Relaxed point defects in Na8Bi7SbO24 (R3)

Each is one defect in a periodic cell, named by the atoms that it adds and removes. Nearby atoms may have rearranged, and its site needn't be the most stable one. Unless it was free, the lattice is the bulk crystal's, which may come from another functional.

Na in place of one Sb atom (Bi14Na17O48Sb, charge -4), loosely relaxed in r2SCAN:
80
Lattice="-5.5534 -9.6187 0 -11.1068 0 0 0 -6.4125 -10.6052" pbc="T T T"
Na -13.879 -14.429 -10.101
Na -8.336 -14.428 -10.098
Na -11.106 -9.628 -10.098
Na -5.554 -9.622 -10.036
O -9.335 -12.622 -9.352
O -11.815 -14.461 -9.345
O -12.169 -11.395 -9.341
O -15.043 -12.681 -9.174
O -9.012 -9.493 -9.172
O -3.714 -6.691 -9.178
O -6.245 -14.357 -9.146
O -6.564 -11.463 -9.138
O -3.455 -9.575 -9.138
O -12.215 -7.855 -9.143
O -6.645 -7.829 -9.142
O -9.309 -6.656 -9.148
Bi -13.753 -11.301 -8.112
Bi -8.469 -11.308 -8.115
Bi -11.105 -6.415 -8.095
Bi -5.555 -6.262 -8.116
Na -11.112 -12.826 -7.787
Bi -5.553 -12.766 -7.799
Bi -8.28 -8.047 -7.799
Bi -2.834 -8.045 -7.798
O -4.476 -11.305 -6.8
O -7.556 -9.717 -6.802
O -4.639 -7.839 -6.802
O -7.319 -12.613 -6.719
O -13.037 -12.517 -6.662
O -9.878 -11.31 -6.664
O -13.195 -9.651 -6.716
O -10.129 -7.778 -6.748
O -7.263 -6.598 -6.723
O -1.668 -6.582 -6.749
O -4.855 -5.034 -6.667
O -10.42 -4.887 -6.748
Na -11.106 -9.69 -5.83
Na -5.555 -9.619 -5.798
Na -8.273 -4.769 -5.835
Na -2.842 -4.782 -5.83
Na -13.908 -11.222 -4.985
Na -8.311 -11.202 -4.985
Na -5.549 -6.437 -4.989
Na -11.108 -6.41 -4.937
O -11.815 -11.122 -3.816
O -6.25 -11.053 -3.809
O -15.071 -9.508 -3.813
O -9.432 -9.469 -3.836
O -12.082 -8.251 -3.825
O -6.447 -8.299 -3.811
O -9.027 -6.345 -3.822
O -3.479 -6.336 -3.84
O -6.676 -4.673 -3.819
O -12.207 -4.647 -3.823
O -9.299 -3.44 -3.838
O -3.722 -3.444 -3.816
Bi -13.926 -8.042 -2.809
Bi -8.29 -8.044 -2.805
Bi -11.104 -3.16 -2.804
Bi -5.553 -3.208 -2.81
Sb -5.552 -9.619 -2.561
Bi -11.101 -9.607 -2.47
Bi -8.343 -4.814 -2.47
Bi -2.765 -4.82 -2.47
O -12.955 -9.412 -1.482
O -7.239 -9.429 -1.531
O -4.543 -8.256 -1.531
O -7.586 -6.518 -1.482
O -4.596 -4.581 -1.452
O -7.219 -3.352 -1.452
O -1.667 -3.319 -1.475
O -4.842 -1.692 -1.453
O -10.43 -1.557 -1.53
O -9.947 -8.185 -1.442
O -13.219 -6.536 -1.446
O -10.149 -4.521 -1.44
Na -5.551 -6.446 -0.346
Na -8.355 -1.596 -0.346
Na -2.75 -1.589 -0.344
Na -11.108 -6.416 -0.15

Na in place of one Sb atom (Bi14Na17O48Sb, charge -3, atomic moments summing to 0.8 μB), loosely relaxed in r2SCAN:
80
Lattice="-5.5534 -9.6187 0 -11.1068 0 0 0 -6.4125 -10.6052" pbc="T T T"
Na -13.872 -14.427 -10.108
Na -8.344 -14.423 -10.107
Na -11.105 -9.634 -10.106
Na -5.554 -9.618 -10.074
O -11.803 -14.45 -9.32
O -9.355 -12.616 -9.32
O -12.168 -11.412 -9.318
O -15.037 -12.681 -9.172
O -9.01 -9.498 -9.174
O -3.719 -6.686 -9.176
O -6.249 -14.354 -9.148
O -6.545 -11.462 -9.146
O -3.463 -9.561 -9.146
O -12.216 -7.858 -9.149
O -6.653 -7.841 -9.145
O -9.307 -6.655 -9.149
Bi -13.784 -11.28 -8.126
Bi -8.429 -11.287 -8.131
Bi -11.108 -6.416 -8.101
Bi -5.558 -6.296 -8.127
Na -11.109 -12.83 -7.755
Bi -5.549 -12.786 -7.8
Bi -8.296 -8.042 -7.8
Bi -2.819 -8.032 -7.802
O -4.458 -11.328 -6.791
O -7.582 -9.724 -6.793
O -10.134 -7.779 -6.753
O -4.631 -7.821 -6.798
O -1.668 -6.577 -6.751
O -10.415 -4.891 -6.751
O -7.324 -12.603 -6.734
O -13.045 -12.515 -6.663
O -9.869 -11.295 -6.668
O -13.202 -9.66 -6.731
O -7.253 -6.601 -6.731
O -4.855 -5.045 -6.666
Na -11.118 -9.675 -5.811
Na -5.553 -9.622 -5.785
Na -8.279 -4.785 -5.811
Na -2.828 -4.784 -5.81
Na -13.9 -11.212 -4.957
Na -8.31 -11.214 -4.958
Na -5.554 -6.438 -4.962
Na -11.108 -6.411 -4.924
O -11.808 -11.125 -3.823
O -6.248 -11.055 -3.81
O -15.07 -9.505 -3.814
O -9.433 -9.464 -3.839
O -12.089 -8.255 -3.828
O -6.45 -8.301 -3.812
O -9.023 -6.346 -3.826
O -3.475 -6.34 -3.84
O -6.676 -4.669 -3.824
O -12.207 -4.64 -3.828
O -3.727 -3.451 -3.823
O -9.302 -3.44 -3.839
Bi -13.924 -8.044 -2.804
Bi -8.29 -8.041 -2.803
Bi -11.106 -3.159 -2.801
Bi -5.552 -3.209 -2.809
Sb -5.552 -9.619 -2.561
Bi -11.101 -9.605 -2.476
Bi -8.345 -4.814 -2.475
Bi -2.764 -4.822 -2.476
O -12.947 -9.407 -1.474
O -7.237 -9.42 -1.53
O -4.538 -8.259 -1.529
O -7.596 -6.512 -1.473
O -4.591 -4.581 -1.455
O -7.22 -3.356 -1.454
O -1.668 -3.326 -1.47
O -4.846 -1.689 -1.455
O -10.435 -1.559 -1.528
O -9.949 -8.186 -1.442
O -13.221 -6.534 -1.443
O -10.149 -4.521 -1.439
Na -5.546 -6.449 -0.368
Na -8.361 -1.598 -0.367
Na -2.751 -1.578 -0.37
Na -11.109 -6.414 -0.175

Bi in place of one O atom (Bi15Na16O47Sb2, charge +1), loosely relaxed in r2SCAN:
80
Lattice="-5.5534 -9.6187 0 -11.1068 0 0 0 -6.4125 -10.6052" pbc="T T T"
Na -5.503 -9.722 -10.271
Na -13.877 -14.405 -10.215
Na -11.073 -9.582 -10.158
Na -8.288 -14.355 -9.876
O -6.637 -7.787 -9.917
O -9.512 -6.709 -9.401
O -8.929 -9.73 -9.302
O -11.813 -14.026 -9.195
O -6.199 -14.384 -9.091
O -14.976 -12.659 -9.142
O -9.486 -12.662 -9.055
O -3.512 -9.539 -9.089
O -3.647 -6.631 -9.13
O -6.49 -11.448 -9.009
O -11.963 -11.332 -9.016
O -12.235 -7.981 -8.998
Bi -8.094 -8.002 -8.498
Bi -5.55 -6.298 -8.3
Bi -13.845 -11.214 -8.099
Bi -11.115 -6.503 -8.053
Bi -8.333 -11.283 -7.994
Bi -5.511 -12.893 -7.754
Sb -11.109 -12.77 -7.838
Bi -2.855 -8.005 -7.689
O -12.771 -12.512 -6.781
O -10.046 -11.458 -6.751
O -10.291 -5.009 -6.757
O -4.972 -4.71 -6.801
O -7.321 -12.673 -6.699
O -15.45 -11.563 -6.657
O -4.63 -7.748 -6.675
O -1.683 -6.527 -6.722
O -13.357 -9.714 -6.641
O -10.271 -7.877 -6.564
O -7.694 -9.839 -6.508
Na -11.303 -9.792 -5.841
Na -5.401 -9.755 -5.782
Na -2.892 -4.801 -5.809
Na -8.398 -4.387 -5.675
Bi -8.426 -8.047 -5.53
Na -13.903 -11.15 -4.85
Na -11.298 -6.351 -4.855
Na -5.354 -6.302 -4.91
Na -8.27 -11.382 -4.819
O -11.79 -11.133 -3.905
O -9.269 -9.265 -3.881
O -12.049 -8.291 -3.873
O -3.354 -6.318 -3.909
O -6.743 -4.709 -3.884
O -12.215 -4.532 -3.861
O -3.761 -3.55 -3.937
O -6.267 -10.975 -3.775
O -15.088 -9.47 -3.811
O -9.298 -3.395 -3.805
O -6.539 -8.201 -3.656
O -9.043 -6.448 -3.646
Bi -5.542 -3.244 -2.913
Bi -13.901 -8.012 -2.841
Bi -11.127 -3.103 -2.795
Bi -11.125 -9.634 -2.521
Sb -5.529 -9.578 -2.524
Bi -2.746 -4.795 -2.495
Bi -8.252 -8.005 -2.384
Bi -8.35 -4.777 -2.449
O -4.688 -1.693 -1.666
O -12.926 -9.34 -1.509
O -4.5 -8.205 -1.541
O -13.195 -6.5 -1.476
O -4.594 -4.593 -1.525
O -7.148 -3.358 -1.512
O -10.457 -1.541 -1.515
O -10.155 -4.48 -1.443
O -1.671 -3.327 -1.444
O -7.151 -9.422 -1.339
O -10.011 -8.29 -1.311
O -7.663 -6.388 -1.216
Na -8.351 -1.6 -0.848
Na -5.474 -6.438 -0.366
Na -11.123 -6.326 -0.374
Na -2.746 -1.588 -0.312

Bi in place of one O atom (Bi15Na16O47Sb2, charge +3), loosely relaxed in r2SCAN:
80
Lattice="-5.5534 -9.6187 0 -11.1068 0 0 0 -6.4125 -10.6052" pbc="T T T"
Na -4.266 -11.139 -10.397
Bi -5.822 -8.512 -10.308
Na -13.84 -14.354 -10.084
Na -8.512 -14.427 -10.069
Na -11.083 -9.538 -10.117
O -4.095 -6.964 -9.454
O -11.793 -13.882 -9.187
O -9.433 -12.458 -9.184
O -8.563 -9.235 -9.167
O -12.344 -7.792 -9.168
O -6.26 -14.24 -9.14
O -6.324 -11.319 -9.106
O -3.523 -9.619 -9.081
O -14.835 -12.669 -8.956
O -11.981 -11.211 -8.96
O -9.324 -6.611 -8.961
Bi -5.829 -6.148 -8.151
Bi -8.211 -11.105 -8.145
Bi -11.262 -6.355 -8.096
Sb -11.009 -12.616 -7.889
Bi -13.768 -11.167 -7.863
Bi -2.971 -7.942 -7.845
Bi -5.483 -12.788 -7.73
Bi -8.547 -7.927 -7.438
O -4.876 -4.677 -6.968
O -9.936 -11.305 -6.856
O -1.871 -6.433 -6.873
O -7.311 -12.457 -6.772
O -4.733 -7.635 -6.825
O -12.602 -12.446 -6.655
O -10.437 -7.827 -6.684
O -10.502 -4.918 -6.703
O -4.34 -11.462 -6.565
O -7.652 -9.633 -6.642
O -13.331 -9.512 -6.625
O -7.423 -6.491 -6.535
Na -2.862 -4.665 -5.92
Na -5.502 -9.583 -5.755
Na -11.213 -9.75 -5.688
Na -8.411 -4.597 -5.71
Na -8.355 -11.171 -4.93
Na -5.647 -6.401 -4.949
Na -13.869 -11.196 -4.752
Na -11.167 -6.48 -4.846
O -3.45 -6.376 -4.1
O -12.185 -4.626 -3.956
O -3.76 -3.465 -4.017
O -6.829 -4.644 -3.906
O -6.345 -11.052 -3.787
O -15.143 -9.578 -3.793
O -9.442 -9.45 -3.761
O -9.112 -6.29 -3.756
O -9.324 -3.358 -3.764
O -11.776 -11.108 -3.726
O -6.435 -8.222 -3.72
O -12.19 -8.418 -3.565
Bi -5.558 -3.313 -2.977
Bi -14.099 -7.995 -2.942
Bi -8.326 -7.954 -2.768
Bi -11.173 -3.167 -2.809
Bi -2.769 -4.86 -2.728
Sb -5.654 -9.65 -2.54
Bi -8.394 -4.743 -2.425
Bi -11.003 -9.682 -2.335
O -4.676 -4.893 -1.85
O -13.348 -6.581 -1.554
O -1.76 -3.502 -1.51
O -4.6 -1.938 -1.49
O -7.237 -9.244 -1.432
O -15.501 -8.493 -1.433
O -9.963 -8.172 -1.373
O -7.738 -6.423 -1.38
O -10.171 -4.421 -1.375
O -7.082 -3.312 -1.436
O -10.706 -1.593 -1.444
O -12.318 -9.993 -0.7
Na -5.77 -6.901 -0.556
Na -11.165 -6.32 -0.486
Na -2.499 -1.554 -0.506
Na -8.839 -1.28 -0.383

Bi in place of one O atom (Bi15Na16O47Sb2, charge +5), loosely relaxed in r2SCAN:
80
Lattice="-5.5534 -9.6187 0 -11.1068 0 0 0 -6.4125 -10.6052" pbc="T T T"
Na -8.16 -14.407 -10.284
Na -11.202 -9.756 -10.167
Na -5.431 -9.766 -10.218
Na -13.905 -14.46 -10.144
O -14.981 -12.602 -9.264
O -6.634 -11.622 -9.284
O -9.068 -9.839 -9.322
O -6.107 -14.438 -9.165
O -3.298 -9.524 -9.177
O -9.193 -6.789 -9.168
O -3.436 -6.669 -9.23
O -11.834 -14.416 -9.111
O -11.96 -11.646 -9.109
O -9.548 -13.03 -9.043
O -11.939 -7.978 -8.974
O -6.537 -7.898 -8.993
Bi -5.233 -6.4 -8.326
Bi -8.404 -11.526 -8.156
Bi -13.797 -11.262 -8.168
Bi -8.361 -8.375 -8.095
Bi -10.963 -6.408 -8.029
Bi -5.509 -12.813 -7.926
Sb -11.171 -12.956 -7.812
Bi -2.585 -8.084 -7.776
O -12.869 -12.725 -6.86
O -7.683 -9.893 -6.89
O -7.266 -12.67 -6.779
O -10.062 -11.649 -6.816
O -4.399 -11.383 -6.836
O -4.492 -7.729 -6.849
O -10.216 -4.856 -6.781
O -13.095 -9.79 -6.743
O -1.519 -6.61 -6.699
O -5.102 -4.981 -6.746
O -9.624 -7.569 -6.583
Na -10.956 -9.757 -5.762
Na -5.615 -9.654 -5.793
Na -2.798 -4.79 -5.782
Na -14.63 -12.981 -5.581
Bi -8.021 -6.071 -5.533
Na -8.273 -11.315 -4.839
Na -5.083 -6.584 -4.824
Na -13.763 -10.601 -4.715
Na -11.506 -6.434 -4.671
O -7.087 -7.727 -4.548
O -11.792 -11.227 -3.899
O -9.465 -9.524 -3.895
O -12.188 -8.476 -3.881
O -3.159 -6.34 -3.894
O -9.32 -6.178 -3.882
O -6.93 -4.718 -3.93
O -12.23 -4.439 -3.855
O -3.797 -3.56 -3.93
O -4.158 -9.183 -3.814
O -6.215 -10.917 -3.692
O -9.262 -3.097 -3.498
Bi -8.429 -8.02 -2.919
Bi -5.579 -3.293 -2.886
Bi -13.854 -7.989 -2.69
Bi -11.178 -3.092 -2.69
Bi -11.117 -9.727 -2.507
Bi -2.761 -4.789 -2.485
Sb -5.416 -9.654 -2.365
Bi -8.441 -4.718 -2.365
O -7.167 -9.188 -1.697
O -7.729 -6.515 -1.59
O -4.637 -4.684 -1.568
O -9.986 -8.246 -1.507
O -4.858 -1.786 -1.499
O -12.916 -9.419 -1.423
O -4.463 -8.244 -1.396
O -13.182 -6.465 -1.39
O -10.259 -4.568 -1.399
O -7.134 -3.433 -1.422
O -1.73 -3.317 -1.393
O -10.501 -1.571 -1.31
Na -8.341 -1.662 -0.611
Na -5.598 -6.461 -0.526
Na -2.77 -1.506 -0.524
Na -11.096 -6.507 -0.401

Bi in place of one O atom (Bi15Na16O47Sb2, charge +7), loosely relaxed in r2SCAN:
80
Lattice="-5.5534 -9.6187 0 -11.1068 0 0 0 -6.4125 -10.6052" pbc="T T T"
Na -5.452 -9.961 -10.251
Na -8.076 -14.176 -10.198
Na -14.226 -14.459 -10.133
Na -11.08 -9.568 -10.139
O -6.582 -11.617 -9.255
O -6.098 -14.359 -9.246
O -15.068 -12.599 -9.241
O -12.039 -11.505 -9.168
O -8.895 -9.532 -9.183
O -12.288 -7.856 -9.174
O -11.929 -14.677 -9.105
O -9.613 -12.793 -9.139
O -3.509 -9.514 -9.118
O -4.212 -6.736 -9.137
O -9.231 -6.79 -9.021
Bi -13.901 -11.299 -8.16
Bi -8.316 -11.304 -8.198
Bi -11.176 -6.404 -8.14
Bi -5.553 -12.856 -7.797
Sb -11.092 -12.635 -7.846
Bi -2.727 -8.149 -7.744
Bi -8.593 -8.163 -7.578
Bi -5.506 -6.252 -7.483
O -12.808 -12.738 -6.951
O -10.023 -11.332 -6.903
O -1.846 -6.494 -6.892
O -7.378 -12.577 -6.795
O -4.394 -11.47 -6.758
O -7.587 -9.761 -6.788
O -10.488 -4.955 -6.756
O -13.223 -9.838 -6.744
O -10.384 -7.82 -6.685
O -7.305 -6.721 -6.654
O -4.851 -4.53 -6.689
O -4.5 -7.778 -6.57
Na -11.194 -9.747 -5.93
Na -5.532 -9.732 -5.66
Na -8.415 -4.742 -5.716
Na -2.694 -4.735 -5.636
Na -13.945 -11.248 -4.881
Na -8.225 -11.235 -4.903
Na -11.134 -6.366 -4.854
Na -5.521 -6.477 -4.45
O -11.712 -11.271 -4.021
O -9.332 -9.342 -3.993
O -12.27 -8.287 -3.986
O -6.701 -4.694 -3.905
O -6.234 -11.057 -3.758
O -6.38 -8.353 -3.794
O -9.056 -6.35 -3.797
O -3.43 -6.286 -3.826
O -12.188 -4.622 -3.799
O -9.303 -3.45 -3.847
O -3.65 -3.358 -3.751
O -15.01 -9.592 -3.665
Bi -11.091 -9.622 -2.993
Bi -5.52 -3.341 -2.902
Bi -14.014 -8.001 -2.783
Bi -8.18 -7.964 -2.849
Bi -11.088 -3.152 -2.776
Sb -5.578 -9.654 -2.473
Bi -8.326 -4.765 -2.495
Bi -2.697 -4.828 -2.435
O -7.328 -9.331 -1.494
O -4.538 -8.291 -1.451
O -10.179 -8.12 -1.483
O -7.615 -6.458 -1.462
O -4.546 -4.571 -1.467
O -7.084 -3.301 -1.513
O -12.698 -9.469 -1.375
O -13.222 -6.626 -1.409
O -10.604 -1.567 -1.387
O -4.844 -1.298 -1.356
O -9.986 -4.342 -1.343
O -12.656 -3.518 -1.327
Na -8.552 -1.781 -0.566
Na -5.516 -6.448 -0.493
Na -11.171 -6.024 -0.543
Na -2.539 -1.679 -0.531
Bi -11.038 -9.341 -0.077

Bi in place of one O atom (Bi15Na16O47Sb2, charge +2, atomic moments summing to 0.8 μB), loosely relaxed in r2SCAN:
80
Lattice="-5.5534 -9.6187 0 -11.1068 0 0 0 -6.4125 -10.6052" pbc="T T T"
Na -5.508 -9.735 -10.263
Na -13.945 -14.407 -10.238
Na -11.037 -9.607 -10.151
Na -8.21 -14.268 -9.876
O -6.517 -7.71 -9.776
O -9.467 -6.715 -9.373
O -8.866 -9.657 -9.265
O -11.884 -14.062 -9.193
O -3.511 -6.605 -9.227
O -6.159 -14.394 -9.099
O -14.994 -12.656 -9.141
O -3.496 -9.539 -9.117
O -9.522 -12.67 -9.047
O -6.516 -11.465 -9.011
O -11.988 -11.376 -9.03
O -12.186 -8.007 -9
Bi -5.408 -6.271 -8.485
Bi -8.074 -7.955 -8.382
Bi -13.87 -11.227 -8.1
Bi -11.096 -6.508 -8.058
Bi -8.348 -11.274 -7.989
Sb -11.132 -12.773 -7.829
Bi -5.524 -12.895 -7.746
Bi -2.821 -8.019 -7.746
O -4.742 -7.704 -6.897
O -5.02 -4.79 -6.86
O -12.779 -12.514 -6.773
O -7.346 -12.673 -6.703
O -4.357 -11.555 -6.66
O -10.063 -11.481 -6.741
O -1.701 -6.549 -6.737
O -10.319 -5.011 -6.738
O -13.394 -9.705 -6.642
O -10.213 -7.881 -6.602
O -7.716 -9.803 -6.523
Na -11.315 -9.787 -5.842
Na -5.418 -9.746 -5.808
Na -2.904 -4.809 -5.813
Na -8.414 -4.38 -5.665
Bi -8.43 -8.047 -5.407
Na -11.316 -6.345 -4.851
Na -5.375 -6.321 -4.906
Na -8.266 -11.394 -4.809
Na -13.918 -11.146 -4.826
O -11.79 -11.133 -3.901
O -12.046 -8.297 -3.868
O -3.354 -6.327 -3.932
O -6.751 -4.712 -3.864
O -12.222 -4.522 -3.874
O -3.781 -3.557 -3.947
O -6.262 -10.976 -3.781
O -15.105 -9.435 -3.849
O -9.266 -9.296 -3.824
O -9.298 -3.405 -3.802
O -6.565 -8.193 -3.642
O -9.05 -6.469 -3.609
Bi -5.547 -3.24 -2.899
Bi -13.903 -8.01 -2.845
Bi -11.125 -3.11 -2.793
Bi -11.126 -9.64 -2.512
Sb -5.524 -9.579 -2.535
Bi -2.753 -4.8 -2.514
Bi -8.355 -4.768 -2.432
Bi -8.261 -8.011 -2.324
O -4.708 -1.695 -1.638
O -12.935 -9.355 -1.505
O -4.497 -8.21 -1.549
O -13.208 -6.502 -1.484
O -4.59 -4.587 -1.524
O -7.156 -3.339 -1.494
O -10.443 -1.539 -1.529
O -10.154 -4.481 -1.427
O -1.665 -3.346 -1.448
O -7.126 -9.424 -1.32
O -10.03 -8.306 -1.266
O -7.663 -6.374 -1.185
Na -8.363 -1.591 -0.76
Na -5.457 -6.436 -0.384
Na -11.145 -6.334 -0.4
Na -2.708 -1.61 -0.364

Bi in place of one O atom (Bi15Na16O47Sb2, charge +4, atomic moments summing to 0.8 μB), loosely relaxed in r2SCAN:
80
Lattice="-5.5534 -9.6187 0 -11.1068 0 0 0 -6.4125 -10.6052" pbc="T T T"
Na -8.154 -14.379 -10.267
Na -5.435 -9.792 -10.232
Na -13.928 -14.47 -10.135
Na -11.128 -9.732 -10.103
O -15 -12.602 -9.278
O -6.659 -11.631 -9.276
O -6.093 -14.464 -9.174
O -11.838 -14.388 -9.167
O -9.04 -9.747 -9.165
O -3.313 -9.527 -9.197
O -6.466 -7.903 -9.238
O -3.428 -6.641 -9.246
O -9.559 -12.985 -9.057
O -11.967 -11.623 -9.109
O -9.181 -6.773 -9.107
O -11.984 -7.964 -9.006
Bi -5.268 -6.426 -8.415
Bi -13.815 -11.262 -8.184
Bi -8.422 -11.498 -8.114
Bi -10.943 -6.44 -8.027
Bi -5.535 -12.835 -7.937
Bi -8.182 -8.313 -7.943
Sb -11.19 -12.97 -7.834
Bi -2.609 -8.076 -7.796
O -12.901 -12.747 -6.889
O -4.423 -11.381 -6.859
O -4.532 -7.756 -6.905
O -7.295 -12.744 -6.799
O -10.098 -11.699 -6.786
O -7.669 -10.013 -6.769
O -13.111 -9.789 -6.76
O -5.135 -5.021 -6.804
O -10.249 -4.842 -6.758
O -1.54 -6.614 -6.715
O -9.73 -7.538 -6.499
Na -10.934 -9.743 -5.798
Na -5.598 -9.684 -5.789
Na -2.846 -4.821 -5.808
Na -14.668 -12.954 -5.587
Bi -8.133 -6.059 -5.586
Na -5.118 -6.601 -4.894
Na -8.254 -11.32 -4.831
Na -13.741 -10.595 -4.725
Na -11.483 -6.437 -4.723
O -7.13 -7.701 -4.585
O -11.784 -11.216 -3.901
O -9.464 -9.518 -3.899
O -12.186 -8.46 -3.89
O -3.213 -6.336 -3.887
O -6.895 -4.703 -3.905
O -3.78 -3.552 -3.923
O -4.159 -9.194 -3.821
O -9.331 -6.157 -3.836
O -12.207 -4.469 -3.825
O -6.194 -10.949 -3.677
O -9.258 -3.116 -3.5
Bi -8.425 -8.007 -2.933
Bi -5.571 -3.285 -2.887
Bi -13.855 -7.985 -2.703
Bi -11.157 -3.115 -2.656
Bi -11.11 -9.717 -2.514
Bi -2.758 -4.786 -2.485
Sb -5.404 -9.67 -2.362
Bi -8.403 -4.711 -2.355
O -7.16 -9.191 -1.72
O -7.705 -6.52 -1.586
O -4.626 -4.672 -1.558
O -9.981 -8.233 -1.512
O -4.824 -1.775 -1.519
O -12.92 -9.423 -1.443
O -4.46 -8.243 -1.41
O -13.179 -6.467 -1.402
O -10.207 -4.55 -1.353
O -7.124 -3.402 -1.406
O -1.712 -3.332 -1.371
O -10.468 -1.572 -1.299
Na -5.582 -6.465 -0.516
Na -8.312 -1.643 -0.472
Na -2.742 -1.514 -0.5
Na -11.094 -6.49 -0.403

Bi in place of one Na atom (Bi15Na15O48Sb2, charge +4), loosely relaxed in r2SCAN:
80
Lattice="-5.5534 -9.6187 0 -11.1068 0 0 0 -6.4125 -10.6052" pbc="T T T"
Na -13.852 -14.418 -10.162
Na -8.347 -14.408 -10.16
Na -11.113 -9.651 -10.156
Na -5.553 -9.615 -10.159
O -11.784 -14.271 -9.137
O -6.256 -14.305 -9.054
O -15.012 -12.736 -9.06
O -9.513 -12.694 -9.14
O -12.019 -11.516 -9.14
O -6.562 -11.473 -9.121
O -3.44 -9.565 -9.121
O -9.072 -9.487 -9.062
O -12.243 -7.887 -9.053
O -6.653 -7.816 -9.121
O -9.258 -6.662 -9.056
O -3.674 -6.631 -9.057
Bi -11.103 -6.412 -8.188
Bi -13.832 -11.26 -8.101
Bi -8.388 -11.249 -8.102
Bi -5.544 -6.351 -8.099
Sb -11.104 -12.824 -7.885
Bi -5.566 -12.749 -7.725
Bi -2.831 -8.064 -7.726
Bi -8.257 -8.039 -7.728
O -12.757 -12.558 -6.813
O -10.05 -11.525 -6.814
O -4.959 -4.769 -6.811
O -7.364 -12.577 -6.704
O -4.375 -11.4 -6.692
O -13.191 -9.708 -6.704
O -7.686 -9.748 -6.694
O -4.595 -7.707 -6.691
O -7.206 -6.574 -6.703
O -10.196 -7.688 -6.588
O -1.557 -6.559 -6.588
O -10.452 -4.988 -6.589
Na -11.079 -9.806 -5.804
Na -8.174 -4.694 -5.807
Na -2.955 -4.74 -5.805
Na -5.552 -9.62 -5.731
Bi -11.105 -6.414 -4.984
Na -13.872 -11.205 -4.875
Na -8.319 -11.238 -4.878
Na -5.569 -6.413 -4.874
O -11.761 -11.098 -3.873
O -9.446 -9.431 -3.922
O -12.002 -8.067 -3.934
O -9.226 -6.364 -3.932
O -3.438 -6.342 -3.921
O -12.087 -4.81 -3.934
O -6.718 -4.641 -3.873
O -9.322 -3.466 -3.921
O -3.724 -3.499 -3.872
O -6.245 -11.053 -3.817
O -15.071 -9.502 -3.82
O -6.45 -8.302 -3.821
Bi -8.277 -8.088 -2.832
Bi -13.97 -8.03 -2.831
Bi -5.551 -3.208 -2.826
Bi -11.071 -3.125 -2.828
Bi -11.029 -9.646 -2.502
Sb -5.551 -9.616 -2.533
Bi -2.833 -4.859 -2.502
Bi -8.342 -4.733 -2.504
O -12.879 -9.35 -1.592
O -7.676 -6.484 -1.594
O -1.653 -3.409 -1.589
O -7.237 -9.396 -1.51
O -4.518 -8.265 -1.51
O -9.939 -8.191 -1.484
O -13.226 -6.536 -1.487
O -4.624 -4.598 -1.479
O -10.148 -4.515 -1.484
O -7.218 -3.317 -1.478
O -4.812 -1.71 -1.477
O -10.455 -1.57 -1.508
Na -5.571 -6.454 -0.422
Na -11.105 -6.416 -0.444
Na -8.357 -1.568 -0.425
Na -2.726 -1.595 -0.422

Sb in place of one O atom (Bi14Na16O47Sb3, charge +1), loosely relaxed in r2SCAN:
80
Lattice="-5.5534 -9.6187 0 -11.1068 0 0 0 -6.4125 -10.6052" pbc="T T T"
Na -5.495 -9.744 -10.278
Na -13.89 -14.387 -10.215
Na -11.07 -9.598 -10.153
Na -8.255 -14.295 -9.932
O -6.606 -7.797 -9.939
O -8.93 -9.686 -9.265
O -9.463 -6.684 -9.35
O -11.833 -14.017 -9.216
O -6.199 -14.374 -9.071
O -9.51 -12.654 -9.055
O -15.007 -12.639 -9.135
O -3.487 -9.52 -9.101
O -3.542 -6.598 -9.143
O -6.527 -11.426 -8.986
O -11.984 -11.333 -9.011
O -12.168 -7.993 -8.961
Bi -8.023 -7.977 -8.476
Bi -5.479 -6.292 -8.37
Bi -13.865 -11.207 -8.094
Bi -8.378 -11.27 -7.984
Bi -11.087 -6.482 -8.035
Sb -11.143 -12.778 -7.843
Bi -5.536 -12.87 -7.735
Bi -2.817 -8.002 -7.691
O -12.811 -12.53 -6.787
O -4.996 -4.716 -6.814
O -7.349 -12.643 -6.678
O -10.086 -11.466 -6.748
O -4.385 -11.509 -6.666
O -4.613 -7.736 -6.722
O -1.639 -6.546 -6.69
O -10.295 -4.986 -6.736
O -13.362 -9.717 -6.633
O -10.213 -7.905 -6.501
O -7.801 -9.795 -6.441
Na -11.321 -9.801 -5.811
Na -2.904 -4.817 -5.81
Na -5.439 -9.699 -5.75
Na -8.344 -4.491 -5.668
Sb -8.503 -8.131 -5.562
Na -13.924 -11.181 -4.855
Na -5.411 -6.344 -4.932
Na -8.285 -11.388 -4.792
Na -11.249 -6.346 -4.83
O -9.253 -9.201 -3.994
O -11.796 -11.135 -3.904
O -12.052 -8.287 -3.874
O -3.386 -6.332 -3.908
O -6.734 -4.711 -3.874
O -12.222 -4.55 -3.862
O -3.766 -3.559 -3.941
O -6.268 -10.99 -3.771
O -15.082 -9.491 -3.804
O -9.309 -3.418 -3.817
O -6.49 -8.218 -3.656
O -9.043 -6.427 -3.647
Bi -5.543 -3.249 -2.914
Bi -13.911 -8.019 -2.842
Bi -11.133 -3.119 -2.795
Bi -11.138 -9.633 -2.522
Sb -5.524 -9.594 -2.515
Bi -2.758 -4.806 -2.503
Bi -8.22 -7.99 -2.443
Bi -8.348 -4.778 -2.445
O -4.661 -1.685 -1.693
O -12.929 -9.346 -1.506
O -4.491 -8.229 -1.522
O -13.203 -6.507 -1.481
O -4.596 -4.592 -1.519
O -7.153 -3.345 -1.512
O -10.468 -1.557 -1.504
O -7.168 -9.426 -1.361
O -9.983 -8.29 -1.365
O -10.152 -4.474 -1.429
O -1.678 -3.341 -1.447
O -7.649 -6.397 -1.227
Na -8.373 -1.601 -0.819
Na -5.462 -6.453 -0.374
Na -11.123 -6.334 -0.4
Na -2.729 -1.59 -0.319
